Relaxed crystal structures

C3H3S2Br (Cmcm), relaxed in r2SCAN+D4:
{"group": "Cmcm", "cell": {"a": 9.318, "b": 9.274, "c": 7.157}, "sites": [["S", "8g", 0.1086, 0.1184, 0.25], ["C", "8g", 0.1246, 0.2986, 0.25], ["C", "4c", 0, 0.3789, 0.25], ["H", "4c", 0, 0.4961, 0.25], ["H", "8g", 0.2346, 0.3378, 0.25], ["Br", "4c", 0, 0.7744, 0.25]]}

C5H4OS2 (P21), relaxed in r2SCAN+D4:
{"group": "P2_1", "cell": {"a": 3.894, "b": 13.842, "c": 5.688, "beta": 98.59}, "sites": [["C", "2a", -0.3365, 0, 0.7625], ["S", "2a", -0.1531, 0.9948, 1.0592], ["S", "2a", 0.7248, 0.8966, 0.6042], ["C", "2a", 1.0171, 0.8795, 1.043], ["C", "2a", 0.9594, 0.8332, 0.8344], ["H", "2a", 1.1659, 0.85, 0.2025], ["H", "2a", 1.0524, 0.7616, 0.802], ["C", "2a", 0.4813, 0.0785, 0.6607], ["H", "2a", 0.3796, 0.0787, 0.4728], ["C", "2a", 0.4233, 0.1586, 0.8045], ["O", "2a", 0.5328, 0.1634, 1.0203], ["H", "2a", 0.2674, 0.2187, 0.7156]]}

C5H4OS2 (P21), relaxed in revPBE+D3:
{"group": "P2_1", "cell": {"a": 3.761, "b": 13.999, "c": 5.65, "beta": 99.28}, "sites": [["C", "2a", 0.6568, 0, 0.7571], ["S", "2a", 0.845, 0.994, 0.0598], ["S", "2a", 0.7211, 0.8977, 0.5954], ["C", "2a", 0.0226, 0.8794, 0.0429], ["C", "2a", 0.9643, 0.8341, 0.8303], ["H", "2a", 0.1762, 0.8498, 0.2053], ["H", "2a", 0.0614, 0.7631, 0.797], ["C", "2a", 0.4689, 0.0787, 0.6542], ["H", "2a", 0.3651, 0.08, 0.4631], ["C", "2a", 0.4089, 0.1577, 0.8017], ["O", "2a", 0.5197, 0.1609, 0.0226], ["H", "2a", 0.2503, 0.2183, 0.712]]}

C8H6O4S2 (P-1), relaxed in r2SCAN+D4:
{"group": "P-1", "cell": {"a": 9.518, "b": 7.788, "c": 4.272, "alpha": 130.24, "beta": 74.48, "gamma": 114.81}, "sites": [["C", "2i", 0.1486, 0.0073, 0.0033], ["C", "2i", 0.1319, 0.1816, 0.011], ["C", "2i", 0.9818, 0.1686, 0.0078], ["H", "2i", 0.9638, 0.2979, 0.0112], ["C", "2i", 0.303, 0.0071, 0.0073], ["O", "2i", 0.4217, 0.1314, -0.051], ["O", "2i", 0.3029, 0.8634, 0.0714], ["H", "2i", 0.4125, 0.8705, 0.0614], ["S", "2i", 0.2918, 0.4051, 0.0193], ["H", "2i", 0.2046, 0.5137, 0.0492]]}

C8H6O4S2 (P-1), relaxed in r2SCAN+D4:
{"group": "P-1", "cell": {"a": 9.596, "b": 7.878, "c": 4.333, "alpha": 131.31, "beta": 73.22, "gamma": 115.57}, "sites": [["C", "2i", 0.1513, 0.0204, 0.0167], ["C", "2i", 0.1279, 0.1884, 0.025], ["C", "2i", 0.9768, 0.1627, 0.0083], ["H", "2i", 0.9568, 0.2902, 0.015], ["C", "2i", 0.3051, 0.024, 0.0295], ["O", "2i", 0.428, 0.1409, -0.0359], ["O", "2i", 0.3005, 0.8879, 0.1094], ["H", "2i", 0.4066, 0.8844, 0.0857], ["S", "2i", 0.2704, 0.4321, 0.0571], ["H", "2i", 0.3896, 0.3811, 0.0471]]}

C5H4O2S2 (P-1), relaxed in r2SCAN+D4:
{"group": "P-1", "cell": {"a": 14.079, "b": 6.233, "c": 3.889, "alpha": 108.32, "beta": 80.79, "gamma": 92.35}, "sites": [["C", "2i", 0.7567, 0.3105, 0.8574], ["S", "2i", 0.7323, 0.0314, 0.6124], ["S", "2i", 0.6671, 0.5034, 0.8861], ["C", "2i", 0.6208, 0.0925, 0.5293], ["C", "2i", 0.5898, 0.3073, 0.6561], ["H", "2i", 0.582, -0.0459, 0.3683], ["H", "2i", 0.5226, 0.3677, 0.6183], ["C", "2i", 0.8368, 0.3766, 1.0151], ["H", "2i", 0.8476, 0.5521, 1.1623], ["C", "2i", 0.9088, 0.2136, 0.9919], ["O", "2i", 0.9017, 0.0097, 0.8175], ["O", "2i", 0.9801, 0.2961, 1.1728], ["H", "2i", 0.0248, 0.1717, 0.1653]]}

C10H10O2S2 (P-1), relaxed in r2SCAN+D4:
{"group": "P-1", "cell": {"a": 7.535, "b": 8.819, "c": 4.113, "alpha": 89.46, "beta": 66.48, "gamma": 80.84}, "sites": [["C", "2i", 0.1488, 0.0434, -0.2948], ["C", "2i", 0.9822, 0.1562, -0.105], ["C", "2i", 0.8365, 0.1075, 0.1896], ["H", "2i", 0.7052, 0.187, 0.3488], ["C", "2i", 0.3143, 0.0746, 0.3906], ["O", "2i", 0.3339, 0.1996, 0.2642], ["H", "2i", 0.5727, 0.0286, -0.2668], ["S", "2i", 0.9651, 0.3434, -0.2416], ["C", "2i", 0.7254, 0.4319, 0.0705], ["H", "2i", 0.7072, 0.5487, -0.0136], ["H", "2i", 0.7197, 0.4373, 0.3391], ["H", "2i", 0.611, 0.3729, 1.0601]]}

C10H10O4S2 (P-1), relaxed in r2SCAN+D4:
{"group": "P-1", "cell": {"a": 9.512, "b": 9.244, "c": 3.89, "alpha": 111.77, "beta": 76.63, "gamma": 119.98}, "sites": [["C", "2i", 0.1488, 0.002, -0.0167], ["C", "2i", 0.1477, 0.1439, -0.0743], ["C", "2i", 0.9962, 0.1366, -0.0539], ["H", "2i", 0.9868, 0.2396, -0.0988], ["C", "2i", 0.302, -0.0024, -0.0218], ["O", "2i", 0.4338, 0.1051, -0.1202], ["O", "2i", 0.2872, 0.8712, 0.0857], ["H", "2i", 0.3986, 0.884, 0.0925], ["S", "2i", 0.3279, 0.3197, -0.1656], ["C", "2i", 0.2576, 0.4665, -0.1726], ["H", "2i", 0.3679, 0.5769, -0.2312], ["H", "2i", 0.202, 0.5132, 0.0949], ["H", "2i", 0.1746, 0.4079, 0.608]]}

C5H6OS2 (P21), relaxed in r2SCAN+D4:
{"group": "P2_1", "cell": {"a": 4.443, "b": 13.113, "c": 5.875, "beta": 105.34}, "sites": [["C", "2a", 0.6897, 0.982, 0.7198], ["S", "2a", 0.8437, 0.9807, 0.0231], ["S", "2a", 0.7799, 0.8771, 0.5704], ["C", "2a", 0.9863, 0.8495, 0.0391], ["C", "2a", 1.0761, 0.8242, 0.8153], ["H", "2a", 0.8026, 0.7987, 0.0629], ["H", "2a", 0.1876, 0.8444, 0.1923], ["H", "2a", 0.2997, 0.857, 0.8126], ["H", "2a", 1.0846, 0.742, 0.7908], ["C", "2a", 0.4924, 0.0558, 0.5993], ["H", "2a", 0.4078, 0.0512, 0.4088], ["C", "2a", 0.3817, 0.1364, 0.7186], ["O", "2a", 0.48, 0.156, -0.0694], ["H", "2a", 0.1902, 0.1826, 0.607]]}

C8H6O4S2 (P-1), relaxed in r2SCAN+D4:
{"group": "P-1", "cell": {"a": 9.531, "b": 6.865, "c": 4.746, "alpha": 83.31, "beta": 44.54, "gamma": 88.67}, "sites": [["C", "2i", 0.1477, 0.0045, -0.0048], ["C", "2i", 0.1254, 0.1767, -0.1596], ["C", "2i", 0.9765, 0.1663, -0.1506], ["H", "2i", 0.9534, 0.295, -0.2641], ["C", "2i", 0.3023, 0.0006, -0.0049], ["O", "2i", 0.4255, 0.1431, -0.1629], ["O", "2i", 0.2993, 0.8365, 0.1715], ["H", "2i", 0.4103, 0.8469, 0.1556], ["S", "2i", 0.2745, 0.3975, -0.3525], ["H", "2i", 0.1812, 0.4963, -0.4352]]}

C8H6O4S2 (P-1), relaxed in r2SCAN+D4:
{"group": "P-1", "cell": {"a": 9.506, "b": 6.944, "c": 4.757, "alpha": 81.86, "beta": 43.77, "gamma": 88.94}, "sites": [["C", "2i", 0.1501, 0.0112, -0.0099], ["C", "2i", 0.1248, 0.1817, -0.1644], ["C", "2i", 0.9735, 0.1637, -0.1488], ["H", "2i", 0.9468, 0.2897, -0.261], ["C", "2i", 0.3024, 0.0034, -0.0011], ["O", "2i", 0.4266, 0.1653, -0.1781], ["O", "2i", 0.311, 0.8542, 0.1589], ["H", "2i", 0.5268, 0.1524, -0.1589], ["S", "2i", 0.2716, 0.4092, -0.3677], ["H", "2i", 0.1755, 0.5021, -0.448]]}

C8H6O4S2 (P-1), relaxed in r2SCAN+D4:
{"group": "P-1", "cell": {"a": 9.62, "b": 6.978, "c": 4.676, "alpha": 86.48, "beta": 45.19, "gamma": 92.75}, "sites": [["C", "2i", 0.1495, 0.0106, -0.0086], ["C", "2i", 0.1222, 0.178, -0.1429], ["C", "2i", 0.9737, 0.1613, -0.1321], ["H", "2i", 0.9507, 0.2882, -0.2324], ["C", "2i", 0.3038, 0.0049, -0.0111], ["O", "2i", 0.431, 0.1432, -0.1534], ["O", "2i", 0.2976, 0.8385, 0.1463], ["H", "2i", 0.4047, 0.8467, 0.1381], ["S", "2i", 0.2512, 0.4107, -0.3149], ["H", "2i", 0.3689, 0.3639, -0.2681]]}
